Relaxed structures: CdI2 on BiTeCl

In the stack, the two sheets are strained by up to about 3% to share a cell.

The stack (Bi7Cd7Cl7I14Te7), relaxed in r2SCAN+rVV10:
42
Lattice="11.2445 0 0 5.6222 9.738 0 0 0 24.3354" pbc="T T F"
Te 2.409 0.464 7.003
Te 9.637 1.855 7.003
Te 5.622 3.246 7.003
Te 12.85 4.637 7.002
Te 8.835 6.029 7.002
Te 4.82 7.419 7.003
Te 12.049 8.811 7.002
Bi 0 0.001 8.764
Bi 7.228 1.392 8.768
Bi 3.215 2.783 8.769
Bi 10.442 4.173 8.771
Bi 6.425 5.563 8.767
Bi 13.653 6.957 8.77
Bi 9.638 8.346 8.768
Cl 4.816 0.934 10.391
Cl 12.036 2.322 10.377
Cl 8.035 3.708 10.395
Cl 4.021 5.098 10.39
Cl 11.247 6.494 10.395
Cl 7.238 7.888 10.361
Cl 14.453 9.261 10.377
I 9.148 0.645 13.891
I 1.928 2.022 13.891
I 5.93 3.415 13.872
I 9.949 4.805 13.874
I 13.959 6.204 13.878
I 6.727 7.584 13.908
I 10.752 8.975 13.878
Cd 0.309 0.17 15.609
Cd 4.326 1.562 15.604
Cd 8.342 2.952 15.604
Cd 12.356 4.344 15.606
Cd 5.128 5.733 15.605
Cd 9.147 7.126 15.606
Cd 13.161 8.515 15.605
I 6.734 1.097 17.336
I 10.753 2.49 17.338
I 3.523 3.882 17.337
I 7.54 5.269 17.337
I 11.554 6.661 17.338
I 15.568 8.053 17.339
I 8.342 9.444 17.338
